Relaxed surfaces of GaSc3O6 (Ia-3)

Miller indices refer to the conventional cell with roughly a = 9.7 Å. A slab's termination, or an adsorbate's site, needn't be the most stable one. Unless it was free, the lattice is the bulk crystal's, which may come from another functional.

A (111) slab with H added as an adsorbate (12 Ga, 1 H, 72 O and 36 Sc atoms, net moment 0.5 μB), relaxed in r2SCAN with the first 68 atoms held:
121
Lattice="13.7171 0 0 6.8586 11.8794 0 0 0 22.4778" pbc="T T F"
O 13.719 1.807 6.239
O 8.423 10.974 6.239
O 19.009 10.977 6.239
O 3.482 1.79 6.554
O 6.641 1.999 6.612
O 10.426 2.12 6.554
O 8.666 4.752 6.612
O 5.269 5.129 6.612
O 6.668 7.969 6.554
O 11.676 4.772 6.767
O 17.464 7.725 6.767
O 12.012 11.262 6.767
Ga 0 0 6.87
Sc 8.567 2.725 6.972
Sc 4.935 3.097 6.972
Sc 7.073 6.057 6.972
Sc 10.651 0.159 7.129
Sc 1.671 2.576 7.129
Sc 8.254 9.144 7.129
Ga 6.719 0.2 7.33
Sc 12.219 2.821 7.283
Ga 10.185 5.719 7.33
Ga 3.672 5.961 7.33
Sc 18.882 9.172 7.283
Sc 10.051 11.766 7.283
Sc 13.338 5.78 7.512
Sc 15.76 8.661 7.512
Sc 12.054 9.318 7.512
O 15.156 6.68 7.571
O 11.924 7.293 7.571
O 14.071 9.786 7.571
O 8.584 0.615 7.691
O 3.099 4.138 7.691
O 8.893 7.127 7.691
O 14 3.845 8.001
O 10.047 9.712 8.001
O 17.104 10.202 8.001
O 1.566 0.909 8.229
O 12.147 0.902 8.229
O 6.863 10.069 8.229
O 5.353 3.021 8.983
O 8.425 3.125 8.983
O 6.798 5.733 8.983
O 6.525 0.104 9.263
O 10.364 5.599 9.263
O 3.686 6.176 9.263
O 11.906 3.304 9.487
O 13.374 5.917 9.527
O 15.623 8.624 9.527
O 18.62 8.659 9.487
O 12.155 9.218 9.527
O 10.625 11.796 9.487
Sc 8.316 1.109 9.748
Sc 3.662 4.123 9.748
Sc 8.599 6.647 9.748
Sc 15.369 6.567 9.778
Sc 11.72 7.166 9.778
Sc 14.063 10.026 9.778
Ga 6.859 3.96 9.989
Ga 13.717 3.96 9.989
Ga 10.288 9.899 9.989
Ga 17.146 9.899 9.989
Sc 1.997 0.754 10.2
Sc 5.119 1.273 10.23
Sc 12.066 1.353 10.2
Sc 10.056 3.796 10.23
Sc 5.402 6.81 10.23
Sc 6.513 9.773 10.2
O 14.055 2 10.462
O 15.528 4.625 10.505
O 9.955 7.99 10.522
O 8.442 10.567 10.469
O 15.653 11.126 10.519
O 18.671 11.177 10.456
O 10.032 1.74 10.723
O 3.35 2.322 10.739
O 7.194 7.814 10.726
O 6.923 2.199 10.994
O 5.289 4.799 10.997
O 8.372 4.907 10.999
O 15.287 7.035 11.75
O 12.194 7.096 11.772
O 13.689 9.635 11.8
O 13.433 4.079 11.976
O 17.2 9.591 11.976
O 10.542 10.058 12.019
O 4.841 0.791 12.27
O 10.63 3.803 12.281
O 5.14 7.301 12.301
O 1.794 0.635 12.413
O 12.235 1.271 12.428
O 6.513 10.038 12.417
Sc 14.084 2.139 12.476
Sc 8.516 10.496 12.49
Sc 18.534 11.136 12.471
Sc 10.442 8.01 12.635
Ga 10.1 1.946 12.653
Ga 3.514 2.19 12.673
Sc 15.223 5.079 12.707
Ga 6.993 7.691 12.655
Sc 15.429 10.618 12.714
Sc 12.061 5.359 12.836
Sc 12.312 10.772 12.802
Sc 16.821 7.761 12.871
Ga 13.823 7.888 12.867
Sc 6.669 1.879 12.996
Sc 8.799 4.806 12.999
Sc 5.154 5.177 13.003
O 9.973 0.173 13.231
O 2.016 3.147 13.239
O 8.55 8.524 13.216
O 8.48 2.783 13.364
O 5.057 3.154 13.367
O 17.012 5.792 13.426
O 7.084 5.895 13.372
O 10.251 6.148 13.426
O 13.915 11.834 13.429
O 13.722 6.129 13.714
O 15.314 8.811 13.741
O 12.18 8.81 13.865
H 12.254 8.653 14.811

A (111) slab with H added as an adsorbate (12 Ga, 1 H, 72 O and 36 Sc atoms), relaxed in r2SCAN with the first 68 atoms held:
121
Lattice="13.7171 0 0 6.8586 11.8794 0 0 0 22.4778" pbc="T T F"
O 13.719 1.807 6.239
O 8.423 10.974 6.239
O 19.009 10.977 6.239
O 3.482 1.79 6.554
O 6.641 1.999 6.612
O 10.426 2.12 6.554
O 8.666 4.752 6.612
O 5.269 5.129 6.612
O 6.668 7.969 6.554
O 11.676 4.772 6.767
O 17.464 7.725 6.767
O 12.012 11.262 6.767
Ga 0 0 6.87
Sc 8.567 2.725 6.972
Sc 4.935 3.097 6.972
Sc 7.073 6.057 6.972
Sc 10.651 0.159 7.129
Sc 1.671 2.576 7.129
Sc 8.254 9.144 7.129
Ga 6.719 0.2 7.33
Sc 12.219 2.821 7.283
Ga 10.185 5.719 7.33
Ga 3.672 5.961 7.33
Sc 18.882 9.172 7.283
Sc 10.051 11.766 7.283
Sc 13.338 5.78 7.512
Sc 15.76 8.661 7.512
Sc 12.054 9.318 7.512
O 15.156 6.68 7.571
O 11.924 7.293 7.571
O 14.071 9.786 7.571
O 8.584 0.615 7.691
O 3.099 4.138 7.691
O 8.893 7.127 7.691
O 14 3.845 8.001
O 10.047 9.712 8.001
O 17.104 10.202 8.001
O 1.566 0.909 8.229
O 12.147 0.902 8.229
O 6.863 10.069 8.229
O 5.353 3.021 8.983
O 8.425 3.125 8.983
O 6.798 5.733 8.983
O 6.525 0.104 9.263
O 10.364 5.599 9.263
O 3.686 6.176 9.263
O 11.906 3.304 9.487
O 13.374 5.917 9.527
O 15.623 8.624 9.527
O 18.62 8.659 9.487
O 12.155 9.218 9.527
O 10.625 11.796 9.487
Sc 8.316 1.109 9.748
Sc 3.662 4.123 9.748
Sc 8.599 6.647 9.748
Sc 15.369 6.567 9.778
Sc 11.72 7.166 9.778
Sc 14.063 10.026 9.778
Ga 6.859 3.96 9.989
Ga 13.717 3.96 9.989
Ga 10.288 9.899 9.989
Ga 17.146 9.899 9.989
Sc 1.997 0.754 10.2
Sc 5.119 1.273 10.23
Sc 12.066 1.353 10.2
Sc 10.056 3.796 10.23
Sc 5.402 6.81 10.23
Sc 6.513 9.773 10.2
O 14.064 2.009 10.481
O 15.517 4.621 10.53
O 9.943 8.016 10.488
O 8.413 10.615 10.493
O 15.667 11.134 10.51
O 18.665 11.172 10.456
O 10.035 1.742 10.734
O 7.182 7.814 10.737
O 3.339 2.328 10.773
O 6.921 2.189 11.001
O 5.285 4.786 10.998
O 8.372 4.904 11.001
O 12.098 6.969 11.744
O 15.311 7.048 11.745
O 13.738 9.665 11.773
O 13.45 4.055 12.026
O 17.198 9.587 11.99
O 10.516 10.087 11.996
O 4.894 0.716 12.23
O 10.611 3.773 12.306
O 5.112 7.276 12.307
O 12.33 1.209 12.417
O 6.513 10.023 12.427
O 1.901 0.722 12.494
Sc 14.042 2.127 12.489
Sc 8.527 10.489 12.506
Sc 18.538 11.125 12.473
Sc 15.157 5.202 12.63
Ga 3.525 2.005 12.659
Ga 9.987 1.966 12.662
Ga 6.986 7.707 12.666
Sc 10.511 8.027 12.693
Sc 15.429 10.623 12.707
Sc 12.336 10.635 12.842
Sc 12.005 5.339 12.87
Sc 16.811 7.759 12.875
Sc 6.63 1.833 13.002
Sc 8.764 4.822 13.01
Sc 5.126 5.152 12.991
Ga 13.725 7.974 13.132
O 9.986 0.2 13.219
O 8.556 8.548 13.216
O 8.413 2.794 13.38
O 4.972 3.092 13.388
O 16.965 5.746 13.447
O 7.046 5.895 13.372
O 13.92 11.806 13.448
O 2.026 3.176 13.471
O 10.215 6.127 13.464
O 13.704 6.156 13.717
O 12.137 8.815 13.749
O 15.317 8.822 13.773
H 2.421 3.508 14.286

A (111) slab with H added as an adsorbate (12 Ga, 1 H, 72 O and 36 Sc atoms, net moment 1 μB), relaxed in r2SCAN with the first 68 atoms held:
121
Lattice="13.7171 0 0 6.8586 11.8794 0 0 0 22.4778" pbc="T T F"
O 13.719 1.807 6.239
O 8.423 10.974 6.239
O 19.009 10.977 6.239
O 3.482 1.79 6.554
O 6.641 1.999 6.612
O 10.426 2.12 6.554
O 8.666 4.752 6.612
O 5.269 5.129 6.612
O 6.668 7.969 6.554
O 11.676 4.772 6.767
O 17.464 7.725 6.767
O 12.012 11.262 6.767
Ga 0 0 6.87
Sc 8.567 2.725 6.972
Sc 4.935 3.097 6.972
Sc 7.073 6.057 6.972
Sc 10.651 0.159 7.129
Sc 1.671 2.576 7.129
Sc 8.254 9.144 7.129
Ga 6.719 0.2 7.33
Sc 12.219 2.821 7.283
Ga 10.185 5.719 7.33
Ga 3.672 5.961 7.33
Sc 18.882 9.172 7.283
Sc 10.051 11.766 7.283
Sc 13.338 5.78 7.512
Sc 15.76 8.661 7.512
Sc 12.054 9.318 7.512
O 15.156 6.68 7.571
O 11.924 7.293 7.571
O 14.071 9.786 7.571
O 8.584 0.615 7.691
O 3.099 4.138 7.691
O 8.893 7.127 7.691
O 14 3.845 8.001
O 10.047 9.712 8.001
O 17.104 10.202 8.001
O 1.566 0.909 8.229
O 12.147 0.902 8.229
O 6.863 10.069 8.229
O 5.353 3.021 8.983
O 8.425 3.125 8.983
O 6.798 5.733 8.983
O 6.525 0.104 9.263
O 10.364 5.599 9.263
O 3.686 6.176 9.263
O 11.906 3.304 9.487
O 13.374 5.917 9.527
O 15.623 8.624 9.527
O 18.62 8.659 9.487
O 12.155 9.218 9.527
O 10.625 11.796 9.487
Sc 8.316 1.109 9.748
Sc 3.662 4.123 9.748
Sc 8.599 6.647 9.748
Sc 15.369 6.567 9.778
Sc 11.72 7.166 9.778
Sc 14.063 10.026 9.778
Ga 6.859 3.96 9.989
Ga 13.717 3.96 9.989
Ga 10.288 9.899 9.989
Ga 17.146 9.899 9.989
Sc 1.997 0.754 10.2
Sc 5.119 1.273 10.23
Sc 12.066 1.353 10.2
Sc 10.056 3.796 10.23
Sc 5.402 6.81 10.23
Sc 6.513 9.773 10.2
O 14.043 1.999 10.466
O 15.536 4.609 10.509
O 9.941 8.016 10.483
O 8.422 10.589 10.456
O 15.67 11.13 10.503
O 18.676 11.175 10.462
O 10.039 1.736 10.709
O 7.185 7.813 10.719
O 3.374 2.315 10.816
O 6.953 2.196 10.981
O 5.3 4.791 10.984
O 8.365 4.901 10.995
O 12.111 7.004 11.737
O 15.287 7.031 11.747
O 13.742 9.652 11.767
O 13.417 4.103 11.922
O 17.206 9.558 11.97
O 10.525 10.104 11.992
O 4.999 0.705 12.21
O 10.636 3.804 12.259
O 5.132 7.278 12.306
O 1.647 0.634 12.432
O 12.185 1.281 12.432
O 6.497 9.989 12.409
Sc 13.992 2.129 12.51
Sc 8.514 10.487 12.477
Sc 18.524 11.096 12.468
Ga 10.146 1.929 12.641
Sc 15.122 5.15 12.702
Ga 7.004 7.713 12.652
Sc 10.515 8.036 12.698
Sc 15.443 10.589 12.72
Ga 3.754 2.038 12.758
Sc 12.02 5.351 12.846
Sc 16.801 7.717 12.855
Sc 12.358 10.623 12.858
Sc 6.783 1.809 12.992
Sc 8.797 4.802 13.004
Sc 5.185 5.164 12.987
Ga 13.727 7.962 13.088
O 9.985 0.147 13.213
O 8.559 8.544 13.217
O 8.552 2.75 13.372
O 5.264 3.147 13.382
O 16.991 5.69 13.373
O 7.093 5.916 13.359
O 10.22 6.131 13.437
O 13.957 11.761 13.476
O 13.687 6.172 13.717
O 12.142 8.815 13.749
O 15.331 8.79 13.765
O 14.975 3.356 13.865
H 1.914 3.117 14.524

A (111) slab (12 Ga, 72 O and 36 Sc atoms), relaxed in HSE06+D4 with the first 68 atoms held:
120
Lattice="13.7171 0 0 6.8586 11.8794 0 0 0 22.4778" pbc="T T F"
O 13.719 1.807 6.239
O 8.423 10.974 6.239
O 19.009 10.977 6.239
O 3.482 1.79 6.554
O 6.641 1.999 6.612
O 10.426 2.12 6.554
O 8.666 4.752 6.612
O 5.269 5.129 6.612
O 6.668 7.969 6.554
O 11.676 4.772 6.767
O 17.464 7.725 6.767
O 12.012 11.262 6.767
Ga 0 0 6.87
Sc 8.567 2.725 6.972
Sc 4.935 3.097 6.972
Sc 7.073 6.057 6.972
Sc 10.651 0.159 7.129
Sc 1.671 2.576 7.129
Sc 8.254 9.144 7.129
Ga 6.719 0.2 7.33
Sc 12.219 2.821 7.283
Ga 10.185 5.719 7.33
Ga 3.672 5.961 7.33
Sc 18.882 9.172 7.283
Sc 10.051 11.766 7.283
Sc 13.338 5.78 7.512
Sc 15.76 8.661 7.512
Sc 12.054 9.318 7.512
O 15.156 6.68 7.571
O 11.924 7.293 7.571
O 14.071 9.786 7.571
O 8.584 0.615 7.691
O 3.099 4.138 7.691
O 8.893 7.127 7.691
O 14 3.845 8.001
O 10.047 9.712 8.001
O 17.104 10.202 8.001
O 1.566 0.909 8.229
O 12.147 0.902 8.229
O 6.863 10.069 8.229
O 5.353 3.021 8.983
O 8.425 3.125 8.983
O 6.798 5.733 8.983
O 6.525 0.104 9.263
O 10.364 5.599 9.263
O 3.686 6.176 9.263
O 11.906 3.304 9.487
O 13.374 5.917 9.527
O 15.623 8.624 9.527
O 18.62 8.659 9.487
O 12.155 9.218 9.527
O 10.625 11.796 9.487
Sc 8.316 1.109 9.748
Sc 3.662 4.123 9.748
Sc 8.599 6.647 9.748
Sc 15.369 6.567 9.778
Sc 11.72 7.166 9.778
Sc 14.063 10.026 9.778
Ga 6.859 3.96 9.989
Ga 13.717 3.96 9.989
Ga 10.288 9.899 9.989
Ga 17.146 9.899 9.989
Sc 1.997 0.754 10.2
Sc 5.119 1.273 10.23
Sc 12.066 1.353 10.2
Sc 10.056 3.796 10.23
Sc 5.402 6.81 10.23
Sc 6.513 9.773 10.2
O 14.059 1.997 10.443
O 8.417 10.584 10.443
O 18.675 11.177 10.443
O 15.53 4.619 10.481
O 9.952 8 10.481
O 15.669 11.14 10.481
O 10.03 1.749 10.697
O 3.358 2.319 10.697
O 7.188 7.812 10.697
O 6.914 2.181 10.98
O 5.29 4.801 10.98
O 8.371 4.897 10.98
O 12.145 7.014 11.728
O 15.288 7.011 11.728
O 13.719 9.734 11.728
O 13.435 4.069 11.966
O 17.193 9.6 11.966
O 10.524 10.089 11.966
O 4.823 0.796 12.271
O 10.616 3.779 12.271
O 5.136 7.305 12.271
O 1.783 0.621 12.383
O 12.287 1.234 12.383
Sc 14.099 2.137 12.441
O 6.505 10.024 12.383
Sc 8.518 10.48 12.441
Sc 18.534 11.142 12.441
Ga 10.035 1.958 12.62
Ga 3.537 2.21 12.62
Ga 7.004 7.712 12.62
Sc 15.213 5.098 12.662
Sc 10.526 8.035 12.662
Sc 15.413 10.626 12.662
Sc 12.045 5.345 12.81
Sc 16.783 7.759 12.81
Sc 12.324 10.655 12.81
Sc 6.643 1.861 12.975
Sc 8.784 4.823 12.975
Sc 5.149 5.196 12.975
Ga 13.717 7.92 13.072
O 9.972 0.194 13.172
O 2.041 3.146 13.172
O 8.563 8.539 13.172
O 8.44 2.796 13.325
O 5.06 3.172 13.325
O 7.076 5.911 13.325
O 17.009 5.799 13.372
O 10.235 6.129 13.372
O 13.908 11.831 13.372
O 13.708 6.111 13.694
O 12.155 8.832 13.694
O 15.288 8.816 13.694

A (111) slab with H added as an adsorbate (12 Ga, 1 H, 72 O and 36 Sc atoms, net moment 1 μB), relaxed in HSE06+D4 with the first 68 atoms held:
121
Lattice="13.7171 0 0 6.8586 11.8794 0 0 0 22.4778" pbc="T T F"
O 13.719 1.807 6.239
O 8.423 10.974 6.239
O 19.009 10.977 6.239
O 3.482 1.79 6.554
O 6.641 1.999 6.612
O 10.426 2.12 6.554
O 8.666 4.752 6.612
O 5.269 5.129 6.612
O 6.668 7.969 6.554
O 11.676 4.772 6.767
O 17.464 7.725 6.767
O 12.012 11.262 6.767
Ga 0 0 6.87
Sc 8.567 2.725 6.972
Sc 4.935 3.097 6.972
Sc 7.073 6.057 6.972
Sc 10.651 0.159 7.129
Sc 1.671 2.576 7.129
Sc 8.254 9.144 7.129
Ga 6.719 0.2 7.33
Sc 12.219 2.821 7.283
Ga 10.185 5.719 7.33
Ga 3.672 5.961 7.33
Sc 18.882 9.172 7.283
Sc 10.051 11.766 7.283
Sc 13.338 5.78 7.512
Sc 15.76 8.661 7.512
Sc 12.054 9.318 7.512
O 15.156 6.68 7.571
O 11.924 7.293 7.571
O 14.071 9.786 7.571
O 8.584 0.615 7.691
O 3.099 4.138 7.691
O 8.893 7.127 7.691
O 14 3.845 8.001
O 10.047 9.712 8.001
O 17.104 10.202 8.001
O 1.566 0.909 8.229
O 12.147 0.902 8.229
O 6.863 10.069 8.229
O 5.353 3.021 8.983
O 8.425 3.125 8.983
O 6.798 5.733 8.983
O 6.525 0.104 9.263
O 10.364 5.599 9.263
O 3.686 6.176 9.263
O 11.906 3.304 9.487
O 13.374 5.917 9.527
O 15.623 8.624 9.527
O 18.62 8.659 9.487
O 12.155 9.218 9.527
O 10.625 11.796 9.487
Sc 8.316 1.109 9.748
Sc 3.662 4.123 9.748
Sc 8.599 6.647 9.748
Sc 15.369 6.567 9.778
Sc 11.72 7.166 9.778
Sc 14.063 10.026 9.778
Ga 6.859 3.96 9.989
Ga 13.717 3.96 9.989
Ga 10.288 9.899 9.989
Ga 17.146 9.899 9.989
Sc 1.997 0.754 10.2
Sc 5.119 1.273 10.23
Sc 12.066 1.353 10.2
Sc 10.056 3.796 10.23
Sc 5.402 6.81 10.23
Sc 6.513 9.773 10.2
O 8.418 10.592 10.448
O 14.042 1.994 10.459
O 15.538 4.612 10.503
O 9.942 8.013 10.474
O 15.666 11.131 10.493
O 18.681 11.177 10.454
O 10.039 1.74 10.69
O 7.181 7.81 10.701
O 3.379 2.314 10.801
O 6.948 2.19 10.966
O 5.297 4.797 10.969
O 8.372 4.899 10.98
O 12.102 7.01 11.716
O 15.287 7.028 11.726
O 13.748 9.657 11.744
O 13.417 4.1 11.913
O 17.211 9.562 11.959
O 10.521 10.106 11.98
O 4.999 0.706 12.194
O 10.634 3.803 12.243
O 5.134 7.277 12.289
O 1.642 0.63 12.406
O 12.189 1.28 12.409
O 6.497 10.003 12.386
Sc 18.523 11.101 12.443
Sc 13.995 2.126 12.482
Sc 8.51 10.486 12.452
Ga 10.14 1.927 12.614
Ga 7.009 7.704 12.625
Ga 3.759 2.043 12.733
Sc 15.119 5.156 12.671
Sc 10.516 8.04 12.667
Sc 15.445 10.587 12.687
Sc 12.015 5.355 12.803
Sc 16.801 7.718 12.815
Sc 12.361 10.624 12.817
Sc 6.783 1.808 12.962
Sc 8.799 4.802 12.973
Sc 5.181 5.165 12.958
Ga 13.727 7.963 13.056
O 9.986 0.145 13.175
O 8.558 8.546 13.178
O 8.544 2.753 13.329
O 5.267 3.15 13.34
O 16.991 5.694 13.322
O 7.092 5.906 13.319
O 10.217 6.132 13.384
O 13.959 11.762 13.422
O 13.675 6.171 13.671
O 12.146 8.823 13.704
O 15.336 8.786 13.72
O 15.026 3.343 13.795
H 1.973 3.104 14.442

A (111) slab with H added as an adsorbate (12 Ga, 1 H, 72 O and 36 Sc atoms, net moment 1 μB), relaxed in HSE06+D4 with the first 68 atoms held:
121
Lattice="13.7171 0 0 6.8586 11.8794 0 0 0 22.4778" pbc="T T F"
O 13.719 1.807 6.239
O 8.423 10.974 6.239
O 19.009 10.977 6.239
O 3.482 1.79 6.554
O 6.641 1.999 6.612
O 10.426 2.12 6.554
O 8.666 4.752 6.612
O 5.269 5.129 6.612
O 6.668 7.969 6.554
O 11.676 4.772 6.767
O 17.464 7.725 6.767
O 12.012 11.262 6.767
Ga 0 0 6.87
Sc 8.567 2.725 6.972
Sc 4.935 3.097 6.972
Sc 7.073 6.057 6.972
Sc 10.651 0.159 7.129
Sc 1.671 2.576 7.129
Sc 8.254 9.144 7.129
Ga 6.719 0.2 7.33
Sc 12.219 2.821 7.283
Ga 10.185 5.719 7.33
Ga 3.672 5.961 7.33
Sc 18.882 9.172 7.283
Sc 10.051 11.766 7.283
Sc 13.338 5.78 7.512
Sc 15.76 8.661 7.512
Sc 12.054 9.318 7.512
O 15.156 6.68 7.571
O 11.924 7.293 7.571
O 14.071 9.786 7.571
O 8.584 0.615 7.691
O 3.099 4.138 7.691
O 8.893 7.127 7.691
O 14 3.845 8.001
O 10.047 9.712 8.001
O 17.104 10.202 8.001
O 1.566 0.909 8.229
O 12.147 0.902 8.229
O 6.863 10.069 8.229
O 5.353 3.021 8.983
O 8.425 3.125 8.983
O 6.798 5.733 8.983
O 6.525 0.104 9.263
O 10.364 5.599 9.263
O 3.686 6.176 9.263
O 11.906 3.304 9.487
O 13.374 5.917 9.527
O 15.623 8.624 9.527
O 18.62 8.659 9.487
O 12.155 9.218 9.527
O 10.625 11.796 9.487
Sc 8.316 1.109 9.748
Sc 3.662 4.123 9.748
Sc 8.599 6.647 9.748
Sc 15.369 6.567 9.778
Sc 11.72 7.166 9.778
Sc 14.063 10.026 9.778
Ga 6.859 3.96 9.989
Ga 13.717 3.96 9.989
Ga 10.288 9.899 9.989
Ga 17.146 9.899 9.989
Sc 1.997 0.754 10.2
Sc 5.119 1.273 10.23
Sc 12.066 1.353 10.2
Sc 10.056 3.796 10.23
Sc 5.402 6.81 10.23
Sc 6.513 9.773 10.2
O 18.674 11.179 10.449
O 14.055 1.995 10.456
O 15.53 4.628 10.496
O 9.956 7.988 10.511
O 8.441 10.57 10.46
O 15.646 11.126 10.511
O 10.032 1.744 10.703
O 3.356 2.318 10.717
O 7.19 7.811 10.708
O 6.918 2.189 10.979
O 5.286 4.804 10.981
O 8.378 4.906 10.983
O 15.286 7.029 11.729
O 12.188 7.104 11.754
O 13.687 9.645 11.776
O 13.434 4.074 11.964
O 17.205 9.594 11.964
O 10.543 10.059 12.008
O 4.841 0.787 12.254
O 10.628 3.804 12.262
O 5.141 7.298 12.282
O 1.788 0.631 12.39
O 12.242 1.266 12.404
O 6.516 10.05 12.391
Sc 18.536 11.139 12.449
Sc 14.086 2.137 12.454
Sc 8.511 10.495 12.465
Ga 10.095 1.945 12.628
Ga 3.517 2.198 12.643
Ga 6.998 7.685 12.631
Sc 10.44 8.011 12.605
Sc 15.221 5.078 12.675
Sc 15.434 10.616 12.683
Sc 12.059 5.359 12.796
Sc 16.822 7.758 12.83
Ga 13.825 7.885 12.833
Sc 12.319 10.767 12.767
Sc 6.67 1.877 12.967
Sc 8.8 4.805 12.968
Sc 5.152 5.178 12.972
O 9.975 0.17 13.192
O 2.016 3.146 13.198
O 8.552 8.53 13.179
O 8.472 2.786 13.321
O 5.064 3.155 13.323
O 7.083 5.885 13.33
O 17.012 5.792 13.374
O 10.25 6.149 13.374
O 13.914 11.831 13.377
O 13.714 6.128 13.668
O 15.316 8.807 13.692
O 12.175 8.828 13.835
H 12.248 8.676 14.778
